Relaxed structures from a DFT study of interstitial H near the interface of SiO2 on the polar faces of 4H-SiC

They can include metastable forms and reference structures, such as a clean host or a free molecule. Learned potentials proposed many of the starting structures, and made any amorphous part.

A periodic cell (C91H9O63Si120, charge -1), relaxed in r2SCAN:
283
Lattice="11.0972 0 0 -0.4268 11.089 0 -0.8096 0.6209 25.9901" pbc="T T T"
C 4.095 4.647 0.456
C 3.156 7.599 0.636
C 7.951 1.04 0.737
C 4.911 1.647 0.651
C 1.856 2.324 0.7
C 0.929 5.312 0.675
C 6.153 6.861 0.693
C 8.268 9.024 0.701
C 10.837 0.103 0.762
C 10.014 3.053 0.776
C 7.032 3.886 0.778
C 9.164 6.066 0.812
C 0.175 8.291 0.802
C 5.294 9.811 0.783
C 2.314 10.543 0.758
Si 2.734 5.769 1.197
Si 6.575 2.173 1.341
Si 3.545 2.962 1.258
Si 5.733 5.125 1.282
Si 7.842 7.318 1.349
Si 4.859 8.074 1.326
Si 1.897 8.8 1.341
Si 7.023 10.32 1.266
Si 1.453 0.644 1.369
Si 0.65 3.584 1.363
Si 8.739 4.309 1.384
Si -0.237 6.584 1.417
Si 9.975 9.496 1.374
Si 4.027 11.052 1.355
Si 9.629 1.371 1.486
H 2.409 4.135 1.901
C 6.603 2.145 3.235
C 3.657 2.851 3.201
C 5.723 5.107 3.194
C 2.767 5.898 3.167
C 7.873 7.316 3.234
C 4.885 8.072 3.216
C 1.901 8.81 3.234
C 7.034 10.309 3.191
C 4.037 11.024 3.241
C 1.47 0.666 3.257
C 9.603 1.383 3.325
C 0.596 3.598 3.258
C 8.733 4.354 3.261
C -0.218 6.567 3.28
C 9.998 9.517 3.258
Si 2.353 4.125 3.721
Si 5.316 3.373 3.845
Si 7.433 5.588 3.846
Si 4.451 6.349 3.83
Si 6.591 8.571 3.83
Si 6.17 0.426 3.854
Si 3.194 1.167 3.861
Si 0.211 1.896 3.91
Si 8.302 2.628 3.881
Si 10.447 4.837 3.881
Si 1.501 7.08 3.856
Si 9.584 7.797 3.879
Si 3.608 9.3 3.857
Si 0.619 10.028 3.873
Si 8.726 10.749 3.89
C 2.344 4.122 5.711
C 7.444 5.593 5.746
C 4.462 6.342 5.739
C 6.591 8.564 5.737
C 6.17 0.415 5.755
C 3.183 1.163 5.769
C 0.203 1.893 5.793
C 8.3 2.629 5.77
C 5.32 3.38 5.752
C 10.444 4.849 5.768
C 1.489 7.075 5.756
C 9.585 7.805 5.769
C 3.608 9.299 5.761
C 0.621 10.027 5.775
C 8.724 10.753 5.778
Si 1.482 0.666 6.401
Si 9.583 1.395 6.381
Si 6.587 2.137 6.375
Si 3.606 2.897 6.37
Si 0.653 3.63 6.364
Si 8.731 4.359 6.367
Si 5.732 5.109 6.362
Si 2.761 5.831 6.366
Si -0.216 6.576 6.369
Si 7.865 7.325 6.358
Si 4.886 8.063 6.37
Si 1.907 8.795 6.387
Si 10.011 9.529 6.393
Si 7.016 10.277 6.391
Si 4.036 11.022 6.388
C 7.863 7.332 8.242
C 1.479 0.669 8.298
C 9.578 1.391 8.261
C 6.584 2.126 8.265
C 3.614 2.885 8.285
C 0.645 3.628 8.258
C 8.732 4.357 8.253
C 5.729 5.111 8.252
C 2.76 5.841 8.28
C -0.213 6.582 8.252
C 4.888 8.065 8.272
C 1.908 8.798 8.285
C 10.012 9.535 8.285
C 7.016 10.28 8.29
C 4.036 11.02 8.292
Si 10.042 3.108 8.849
Si 6.994 3.858 8.841
Si 9.163 6.114 8.83
Si 7.876 0.918 8.916
Si 4.883 1.653 8.936
Si 1.911 2.403 8.921
Si 4.033 4.608 8.915
Si 1.055 5.345 8.908
Si 6.165 6.831 8.891
Si 3.189 7.564 8.915
Si 0.199 8.301 8.902
Si 8.297 9.046 8.904
Si 5.31 9.784 8.924
Si 2.332 10.523 8.918
Si -0.663 11.266 8.909
C 10.051 3.096 10.717
C 6.986 3.849 10.697
C 9.161 6.12 10.684
C 7.879 0.923 10.833
C 1.908 2.41 10.836
C 4.038 4.61 10.831
C 1.052 5.344 10.826
C 6.167 6.831 10.794
C 3.193 7.568 10.829
C 0.194 8.296 10.799
C 8.296 9.046 10.806
C 5.31 9.785 10.834
C 2.327 10.525 10.812
C -0.668 11.275 10.807
C 4.881 1.651 10.874
Si 8.733 4.355 11.111
Si 1.472 0.676 11.416
Si 5.771 5.093 11.396
Si -0.257 6.562 11.403
Si 7.882 7.3 11.396
Si 1.897 8.8 11.425
Si 10.014 9.544 11.404
Si 7.021 10.28 11.447
Si 9.588 1.427 11.457
Si 6.606 2.164 11.456
Si 3.601 2.902 11.503
Si 0.604 3.623 11.46
Si 2.764 5.844 11.459
Si 4.901 8.061 11.469
Si 4.022 10.999 11.484
C 8.739 4.34 12.837
C 1.476 0.678 13.277
C 5.815 5.081 13.282
C -0.286 6.535 13.311
C 7.9 7.272 13.298
C 1.877 8.797 13.305
C 10.016 9.56 13.278
C 7.02 10.281 13.341
C 9.584 1.454 13.443
C 6.619 2.177 13.395
C 0.565 3.627 13.421
C 2.783 5.86 13.371
C 4.918 8.056 13.418
C 4.019 10.981 13.411
C 3.583 2.921 13.473
Si 7.636 5.439 13.811
Si 8.355 2.88 13.894
Si 10.195 4.794 13.864
Si 4.553 6.299 13.934
Si 1.42 7.074 13.907
Si 9.595 7.816 13.861
Si 0.617 10.046 13.898
Si 8.729 10.779 13.942
Si 6.168 0.429 13.975
Si 3.163 1.148 13.972
Si 0.225 1.875 14.004
Si 5.347 3.413 13.973
Si 6.661 8.528 13.976
Si 3.556 9.217 14.043
Si 2.247 4.196 14.051
C 8.719 4.408 15.163
H 1.26 7.147 15.355
O 9.537 7.95 15.495
O 0.671 10.214 15.547
O 6.054 0.437 15.593
O 2.958 1.029 15.606
O 5.508 3.624 15.608
O 4.788 6.164 15.567
O 6.986 8.568 15.612
O 8.733 10.524 15.577
O 0.429 1.662 15.669
O 1.994 4.481 15.671
O 3.325 8.945 15.664
Si 8.485 9.013 16.144
Si 1.532 0.548 16.234
H 8.699 4.449 16.249
Si 5.183 4.914 16.533
H 10.392 1.751 17.103
Si 2.396 5.132 17.108
O 2.441 6.749 17.109
Si 3.075 8.247 17.123
Si 6.215 0.752 17.155
O 7.44 1.791 17.324
O 3.878 4.569 17.423
O 6.274 5.283 17.663
O 8.753 8.965 17.712
O 4.877 1.458 17.755
O 4.537 8.183 17.799
O 1.226 11.507 17.836
O 6.075 10.41 17.875
O 10.004 1.529 17.961
O 2.083 9.105 18.075
O 1.493 4.579 18.331
Si 8.597 2.157 18.395
O 8.72 3.78 18.521
Si 5.574 9.071 18.647
O 8.948 6.487 18.706
Si 8.389 7.993 18.948
O 6.775 8.068 19.049
Si 1.475 10.328 18.952
Si 4.551 2.217 19.156
O 2.99 2.609 19.29
Si 5.883 5.04 19.261
O 5.49 3.484 19.417
Si 8.704 5.081 19.492
Si 1.877 3.711 19.663
H 4.832 5.934 19.733
O 0.058 10.024 19.654
O 8.146 1.459 19.783
O 4.851 9.557 19.992
O 7.228 5.234 20.142
O 0.523 2.999 20.201
O 2.505 10.669 20.176
O 4.964 1.164 20.299
O 9.042 8.597 20.281
O 9.805 4.873 20.646
Si 4.056 10.767 20.69
Si 10.087 9.701 20.828
O 2.425 4.671 20.874
Si 8.657 1.174 21.289
Si -0.515 3.607 21.305
O 9.245 10.996 21.307
O 9.516 2.484 21.725
O 1.023 6.702 21.756
O -0.234 9.036 22.079
O 7.339 0.939 22.213
Si 1.651 5.264 22.184
O 4.521 10.671 22.235
O 0.416 4.221 22.5
Si 0.169 7.639 22.77
Si 5.614 11.538 23.088
O 9.915 6.815 23.177
O 2.553 5.538 23.491
O 5.209 1.586 23.831
O 8.806 4.458 24.081
O 1.119 7.911 24.052
O 4.088 3.699 24.195
O 9.748 2.031 24.312
O 5.11 5.992 24.27
O 3.916 8.159 24.271
O 6.66 8.265 24.264
O 2.369 10.095 24.331
O 8.703 10.377 24.328
O 6.16 10.67 24.319
O -0.007 11.243 24.333
O 2.625 1.564 24.356
Si 9.542 5.89 24.451
Si 3.704 5.186 24.594
Si 4.062 2.215 24.768
Si 5.316 7.51 24.815
Si 2.423 8.542 24.788
Si 7.31 9.675 24.841
Si 1.497 11.308 24.908
Si 9.626 11.629 24.892
Si 8.786 3.127 25.05
O -0.133 5.71 25.235
O 7.435 2.138 25.324
O 8.499 6.76 25.346
H 0.967 2.914 25.598
H 6.254 4.493 25.673
H -0.649 8.868 25.696
H 4.451 10.444 25.681

A periodic cell (C91H9O63Si120, charge -1), relaxed in r2SCAN:
283
Lattice="11.0972 0 0 -0.4268 11.089 0 -0.8096 0.6209 25.9901" pbc="T T T"
Si 2.454 5.698 0.05
C 4.037 4.608 0.281
C 3.13 7.596 0.4
C 7.967 1.059 0.702
C 4.926 1.639 0.661
C 6.16 6.862 0.678
C 8.286 9.031 0.712
C 10.856 0.104 0.786
C 1.846 2.406 0.775
C 7.009 3.903 0.786
C 0.796 5.325 0.774
C 9.197 6.06 0.844
C 0.16 8.277 0.832
C 5.292 9.798 0.787
C 2.317 10.573 0.763
C 9.997 3.031 0.887
Si 3.598 2.923 1.173
Si 5.674 5.142 1.232
Si 6.596 2.183 1.338
Si 7.864 7.309 1.338
Si 4.828 8.033 1.271
Si 1.892 8.779 1.265
Si 7.03 10.319 1.25
Si 1.452 0.671 1.395
Si 0.574 3.633 1.408
Si 8.724 4.326 1.412
Si 9.982 9.496 1.4
Si 4.031 11.041 1.367
Si 9.617 1.35 1.513
Si -0.246 6.586 1.526
H 2.726 5.88 2.284
C 3.599 2.921 3.144
C 6.582 2.153 3.235
C 5.689 5.118 3.172
C 7.857 7.319 3.236
C 4.844 8.058 3.189
C 1.898 8.792 3.203
C 7.022 10.314 3.187
C 4.023 11.038 3.247
C 1.456 0.673 3.274
C 0.603 3.618 3.3
C 8.714 4.357 3.292
C 9.984 9.522 3.282
C 9.582 1.378 3.353
C 2.731 5.854 3.371
C -0.247 6.594 3.373
Si 3.174 1.19 3.845
Si 5.289 3.394 3.827
Si 7.41 5.594 3.845
Si 6.565 8.569 3.811
Si 6.159 0.431 3.856
Si 0.19 1.9 3.929
Si 8.282 2.633 3.898
Si 2.316 4.111 3.878
Si 10.425 4.853 3.923
Si 4.449 6.349 3.873
Si 1.461 7.098 3.922
Si 9.553 7.81 3.916
Si 3.587 9.301 3.85
Si 0.613 10.022 3.87
Si 8.709 10.748 3.91
C 5.294 3.385 5.746
C 6.565 8.569 5.731
C 6.154 0.42 5.757
C 3.17 1.179 5.761
C 0.181 1.897 5.811
C 8.278 2.632 5.785
C 2.324 4.116 5.782
C 10.424 4.851 5.804
C 7.418 5.598 5.752
C 4.45 6.35 5.77
C 1.469 7.09 5.806
C 9.555 7.814 5.8
C 3.588 9.303 5.761
C 0.608 10.029 5.779
C 8.704 10.754 5.795
Si 1.466 0.67 6.404
Si 9.559 1.395 6.396
Si 6.566 2.141 6.381
Si 3.599 2.892 6.402
Si 0.618 3.626 6.406
Si 8.705 4.363 6.383
Si 5.716 5.111 6.378
Si 2.746 5.848 6.405
Si -0.243 6.585 6.398
Si 7.836 7.331 6.369
Si 4.869 8.074 6.384
Si 1.891 8.808 6.412
Si 9.992 9.535 6.409
Si 6.995 10.278 6.397
Si 4.02 11.027 6.387
C 1.462 0.673 8.302
C 9.557 1.394 8.273
C 6.562 2.13 8.271
C 3.598 2.886 8.304
C 0.622 3.63 8.284
C 8.707 4.361 8.267
C 5.709 5.111 8.264
C 2.741 5.845 8.304
C -0.237 6.586 8.274
C 7.837 7.335 8.252
C 4.868 8.071 8.283
C 1.889 8.807 8.302
C 9.994 9.541 8.298
C 6.994 10.282 8.296
C 4.016 11.024 8.294
Si 9.138 6.117 8.844
Si 7.854 0.92 8.925
Si 4.866 1.652 8.95
Si 1.891 2.403 8.937
Si 10.016 3.11 8.867
Si 6.972 3.859 8.855
Si 4.016 4.61 8.933
Si 1.031 5.35 8.928
Si 6.142 6.834 8.903
Si 3.17 7.572 8.931
Si 0.178 8.306 8.918
Si 8.276 9.049 8.914
Si 5.289 9.789 8.933
Si 2.314 10.53 8.929
Si -0.682 11.271 8.92
C 10.027 3.098 10.729
C 6.963 3.85 10.708
C 9.138 6.122 10.695
C 7.857 0.925 10.841
C 1.888 2.412 10.844
C 4.018 4.612 10.841
C 1.03 5.346 10.838
C 6.144 6.832 10.804
C 3.173 7.573 10.837
C 0.172 8.3 10.81
C 8.275 9.048 10.813
C 5.289 9.787 10.841
C 2.308 10.53 10.819
C -0.688 11.278 10.815
C 4.862 1.651 10.882
Si 8.71 4.357 11.124
Si 1.452 0.679 11.425
Si 5.75 5.095 11.409
Si -0.28 6.564 11.414
Si 7.859 7.302 11.407
Si 1.876 8.804 11.434
Si 9.992 9.547 11.414
Si 9.566 1.428 11.469
Si 6.586 2.166 11.468
Si 3.582 2.902 11.51
Si 0.581 3.623 11.468
Si 2.745 5.849 11.466
Si 4.88 8.064 11.48
Si 7 10.282 11.456
Si 4.003 11.001 11.495
C 8.716 4.341 12.849
C 1.456 0.679 13.282
C 5.794 5.082 13.292
C -0.308 6.535 13.317
C 7.878 7.273 13.305
C 1.855 8.8 13.307
C 9.994 9.561 13.285
C 7 10.281 13.346
C 6.598 2.179 13.404
C 0.542 3.626 13.417
C 2.763 5.864 13.368
C 4.896 8.057 13.424
C 3.999 10.982 13.418
C 9.562 1.453 13.452
C 3.563 2.921 13.469
Si 7.615 5.44 13.824
Si 8.334 2.881 13.906
Si 10.175 4.794 13.872
Si 4.532 6.3 13.943
Si 1.399 7.075 13.909
Si 9.574 7.817 13.868
Si 0.596 10.048 13.903
Si 6.149 0.429 13.982
Si 3.143 1.15 13.975
Si 0.206 1.877 14.009
Si 5.324 3.414 13.983
Si 2.229 4.195 14.033
Si 6.638 8.528 13.981
Si 3.532 9.218 14.047
Si 8.707 10.778 13.953
C 8.7 4.409 15.175
H 1.237 7.151 15.355
O 9.515 7.947 15.499
O 0.649 10.218 15.549
O 6.046 0.435 15.598
O 2.94 1.033 15.607
O 5.471 3.623 15.617
O 1.979 4.481 15.639
O 4.763 6.163 15.574
O 6.961 8.562 15.615
O 8.709 10.516 15.586
O 0.413 1.667 15.67
O 3.289 8.943 15.661
Si 1.514 0.551 16.238
Si 8.459 9.004 16.152
H 8.682 4.448 16.261
Si 5.146 4.912 16.547
H 10.363 1.74 17.093
Si 2.349 5.126 17.083
O 2.392 6.743 17.102
Si 3.04 8.236 17.118
Si 6.202 0.74 17.163
O 7.414 1.791 17.345
O 3.83 4.579 17.425
O 6.24 5.264 17.677
O 8.718 8.937 17.717
O 4.854 1.429 17.751
O 4.513 8.157 17.764
O 1.214 11.504 17.833
O 9.975 1.499 17.945
O 6.068 10.388 17.863
O 2.062 9.1 18.074
O 1.393 4.519 18.227
Si 8.587 2.153 18.404
O 8.728 3.773 18.53
Si 5.541 9.049 18.621
O 8.918 6.471 18.743
Si 1.434 10.317 18.946
O 6.729 8.038 19.039
Si 8.344 7.974 18.957
Si 4.489 2.2 19.137
O 2.92 2.568 19.204
Si 5.852 5.017 19.277
O 5.42 3.47 19.414
Si 8.691 5.058 19.525
Si 1.797 3.669 19.566
O -0.012 10.023 19.583
O 8.142 1.47 19.801
H 4.821 5.93 19.756
O 4.782 9.547 19.937
O 0.453 2.959 20.13
O 7.203 5.179 20.155
O 2.443 10.641 20.194
O 4.883 1.158 20.299
O 8.966 8.616 20.281
O 2.374 4.677 20.699
O 9.787 4.854 20.687
Si 4.009 10.746 20.67
Si 10.053 9.695 20.792
Si 8.655 1.175 21.305
Si -0.501 3.582 21.309
O 9.237 10.996 21.31
O 1.019 6.646 21.736
O 9.514 2.477 21.767
O -0.222 9.012 21.978
Si 1.713 5.228 22.096
O 7.325 0.934 22.217
O 4.54 10.619 22.192
O 0.532 4.133 22.436
Si 0.313 7.7 22.75
O 2.94 5.397 23.135
Si 5.632 11.444 23.079
O -0.909 7.054 23.571
O 1.515 8.25 23.666
O 5.186 1.38 23.934
O 4.439 3.649 24.185
O 5.219 6.033 24.246
O 4.156 8.339 24.211
O 9.499 4.529 24.332
O 6.863 8.173 24.331
O 8.785 10.367 24.347
O 6.231 10.547 24.259
O 0.065 11.22 24.346
O 2.583 1.766 24.412
O 9.858 2.024 24.354
Si 3.878 5.115 24.42
O 2.623 10.376 24.358
O 0.939 5.854 24.59
Si 2.655 8.783 24.627
Si 4.117 2.206 24.775
Si 5.441 7.533 24.803
Si 7.413 9.635 24.847
Si -0.854 5.976 24.856
Si 1.551 11.431 24.918
Si 9.692 11.616 24.912
Si 8.99 3.187 25.111
O 7.55 2.193 25.308
O 8.77 6.699 25.451
H 0.934 3.038 25.672
H 6.28 4.489 25.685
H -0.73 8.799 25.732
H 4.472 10.476 25.687

A periodic cell (C91H9O63Si120, charge -1), relaxed in r2SCAN:
283
Lattice="11.0972 0 0 -0.4268 11.089 0 -0.8096 0.6209 25.9901" pbc="T T T"
Si 2.415 5.724 0.128
C 4.004 4.61 0.264
C 3.12 7.594 0.392
C 7.976 1.069 0.706
C 4.931 1.653 0.651
C 6.159 6.858 0.665
C 8.29 9.034 0.701
C 10.86 0.107 0.777
C 1.857 2.389 0.784
C 10.036 3.066 0.821
C 7.009 3.916 0.772
C 9.269 6.058 0.808
C 0.172 8.279 0.838
C 5.291 9.797 0.773
C 2.326 10.562 0.753
Si 3.598 2.927 1.194
Si 5.658 5.148 1.245
Si 6.599 2.193 1.341
C 1.082 5.355 1.255
Si 7.879 7.307 1.314
Si 4.824 8.028 1.28
Si 1.903 8.776 1.289
Si 7.03 10.319 1.255
Si 1.463 0.659 1.4
Si 8.741 4.331 1.382
Si 9.988 9.499 1.403
Si 4.037 11.046 1.364
Si 9.639 1.371 1.499
Si 0.612 3.603 1.468
Si -0.207 6.596 1.56
H 1.662 5.52 2.183
C 6.592 2.158 3.231
C 3.607 2.922 3.153
C 5.696 5.12 3.17
C 7.872 7.316 3.213
C 4.853 8.059 3.187
C 1.911 8.791 3.214
C 7.029 10.316 3.18
C 4.032 11.042 3.242
C 1.465 0.667 3.277
C 9.595 1.389 3.337
C 0.609 3.592 3.344
C 8.73 4.367 3.263
C 9.993 9.527 3.281
C -0.242 6.608 3.398
C 2.748 5.852 3.468
Si 5.295 3.401 3.832
Si 7.416 5.595 3.836
Si 6.57 8.564 3.803
Si 6.167 0.435 3.854
Si 3.184 1.194 3.851
Si 8.294 2.642 3.889
Si 2.348 4.149 3.91
Si 10.44 4.855 3.934
Si 4.413 6.337 3.863
Si 1.513 7.075 3.947
Si 9.562 7.815 3.928
Si 3.599 9.299 3.854
Si 0.628 10.016 3.879
Si 8.718 10.756 3.902
Si 0.202 1.891 3.953
C 5.304 3.39 5.75
C 7.436 5.6 5.744
C 6.58 8.573 5.724
C 6.164 0.425 5.755
C 3.181 1.176 5.766
C 0.187 1.89 5.827
C 8.291 2.639 5.777
C 2.332 4.095 5.816
C 10.436 4.855 5.813
C 4.488 6.36 5.785
C 1.465 7.108 5.835
C 9.559 7.823 5.807
C 3.601 9.303 5.766
C 0.617 10.033 5.785
C 8.714 10.763 5.788
Si 1.477 0.67 6.412
Si 9.567 1.4 6.399
Si 6.576 2.148 6.378
Si 3.608 2.89 6.415
Si 0.631 3.623 6.417
Si 8.719 4.369 6.385
Si 5.73 5.122 6.381
Si 2.763 5.852 6.377
Si -0.233 6.595 6.407
Si 7.845 7.334 6.369
Si 4.885 8.072 6.387
Si 1.899 8.811 6.422
Si 10.001 9.542 6.411
Si 7.005 10.281 6.392
Si 4.03 11.027 6.388
C 1.474 0.678 8.31
C 9.566 1.399 8.277
C 6.575 2.133 8.271
C 3.613 2.887 8.316
C 0.629 3.633 8.295
C 8.717 4.365 8.27
C 5.724 5.112 8.27
C 2.753 5.85 8.301
C -0.231 6.59 8.284
C 7.846 7.338 8.254
C 4.88 8.079 8.289
C 1.902 8.816 8.313
C 10.004 9.547 8.3
C 7.005 10.286 8.294
C 4.029 11.029 8.297
Si 9.147 6.122 8.848
Si 7.864 0.924 8.924
Si 1.903 2.409 8.94
Si 10.025 3.115 8.871
Si 6.983 3.862 8.858
Si 4.026 4.618 8.931
Si 1.046 5.357 8.927
Si 6.151 6.838 8.904
Si 3.181 7.574 8.93
Si 0.19 8.312 8.92
Si 8.287 9.053 8.912
Si 5.301 9.793 8.934
Si 2.328 10.535 8.935
Si -0.671 11.277 8.922
Si 4.879 1.657 8.953
C 10.036 3.103 10.735
C 6.975 3.854 10.713
C 9.147 6.127 10.7
C 7.868 0.929 10.842
C 1.899 2.418 10.849
C 4.029 4.619 10.844
C 1.041 5.354 10.841
C 6.155 6.838 10.807
C 3.184 7.579 10.841
C 0.183 8.307 10.814
C 8.286 9.053 10.814
C 5.302 9.794 10.843
C 2.32 10.537 10.825
C -0.677 11.285 10.819
C 4.875 1.657 10.886
Si 8.72 4.363 11.127
Si 1.464 0.686 11.426
Si 5.761 5.1 11.41
Si -0.269 6.571 11.415
Si 7.87 7.308 11.408
Si 1.888 8.81 11.434
Si 10.003 9.553 11.415
Si 9.576 1.434 11.469
Si 6.597 2.171 11.47
Si 3.594 2.91 11.509
Si 0.592 3.631 11.469
Si 2.755 5.855 11.467
Si 4.891 8.07 11.478
Si 7.011 10.287 11.455
Si 4.015 11.007 11.494
C 8.727 4.348 12.852
C 1.466 0.688 13.284
C 5.805 5.09 13.296
C -0.297 6.544 13.322
C 7.889 7.281 13.309
C 1.867 8.807 13.311
C 10.005 9.569 13.289
C 7.012 10.287 13.346
C 6.61 2.185 13.409
C 0.553 3.635 13.422
C 2.773 5.871 13.374
C 4.907 8.065 13.426
C 4.011 10.989 13.417
C 9.573 1.462 13.454
C 3.575 2.93 13.471
Si 7.626 5.449 13.825
Si 8.345 2.888 13.908
Si 10.186 4.803 13.874
Si 4.541 6.309 13.941
Si 1.41 7.083 13.912
Si 9.585 7.825 13.871
Si 0.608 10.056 13.903
Si 6.161 0.434 13.977
Si 3.156 1.159 13.969
Si 0.215 1.886 14.006
Si 5.335 3.421 13.982
Si 2.239 4.203 14.039
Si 6.649 8.536 13.981
Si 3.545 9.227 14.044
Si 8.719 10.787 13.951
C 8.711 4.417 15.177
H 1.249 7.16 15.358
O 9.524 7.959 15.505
O 6.058 0.422 15.595
O 2.957 1.048 15.602
O 5.482 3.63 15.62
O 4.769 6.174 15.576
O 6.97 8.574 15.618
O 0.664 10.229 15.552
O 8.719 10.531 15.587
O 0.423 1.679 15.671
O 1.989 4.488 15.653
O 3.308 8.954 15.663
Si 8.467 9.019 16.149
Si 1.531 0.567 16.224
H 8.693 4.458 16.263
Si 5.159 4.923 16.541
H 10.382 1.743 17.098
Si 2.368 5.14 17.089
O 2.406 6.757 17.112
Si 3.059 8.248 17.115
Si 6.217 0.743 17.152
O 7.435 1.788 17.325
O 3.849 4.59 17.432
O 4.875 1.449 17.735
O 6.251 5.28 17.674
O 8.719 8.965 17.718
O 1.669 0.445 17.821
O 4.53 8.163 17.769
O 6.072 10.403 17.879
O 9.995 1.523 17.958
O 2.084 9.118 18.072
O 1.429 4.548 18.263
Si 8.594 2.164 18.389
O 8.72 3.786 18.509
Si 5.548 9.06 18.63
O 8.918 6.49 18.72
Si 1.452 10.344 18.924
Si 8.356 7.995 18.953
Si 4.514 2.208 19.123
O 6.744 8.063 19.065
O 2.942 2.563 19.198
Si 5.856 5.032 19.269
O 5.432 3.483 19.416
Si 8.686 5.076 19.493
O -0.01 10.068 19.537
Si 1.836 3.667 19.575
O 8.138 1.491 19.79
H 4.824 5.943 19.751
O 4.778 9.547 19.946
O 0.486 2.976 20.15
O 7.209 5.2 20.146
O 2.445 10.665 20.189
O 4.91 1.161 20.279
O 9.011 8.618 20.276
O 9.792 4.872 20.645
O 2.443 4.631 20.745
Si 4.012 10.76 20.663
Si 10.072 9.738 20.751
Si 8.651 1.194 21.291
Si -0.51 3.606 21.282
O 9.238 11.015 21.29
O 1.106 6.689 21.636
O 9.517 2.496 21.745
O -0.139 9.087 21.924
Si 1.719 5.246 22.065
O 7.329 0.95 22.215
O 4.526 10.649 22.19
O 0.482 4.222 22.424
Si 0.322 7.716 22.617
Si 5.629 11.461 23.073
O 10.089 6.957 23.176
O 2.755 5.46 23.281
O 1.407 8.122 23.738
O 5.204 1.4 23.944
O 4.354 3.653 24.119
O 9.238 4.514 24.157
O 5.173 6.027 24.221
O 4.111 8.315 24.185
O 6.217 10.525 24.228
O 9.848 2.034 24.336
O 6.856 8.152 24.345
O 2.545 10.317 24.286
O 8.77 10.376 24.335
O 0.048 11.228 24.335
O 2.589 1.728 24.401
Si 3.83 5.116 24.449
Si 10.023 5.95 24.453
Si 2.603 8.74 24.617
Si 4.106 2.214 24.766
O 0.554 5.862 24.807
Si 5.406 7.526 24.793
Si 7.401 9.636 24.842
Si 1.539 11.405 24.908
Si 9.683 11.623 24.908
Si 8.931 3.17 25.067
O 7.525 2.199 25.297
O 8.966 6.754 25.422
H 0.933 3.031 25.683
H 6.26 4.495 25.669
H -0.702 8.804 25.738
H 4.465 10.469 25.673
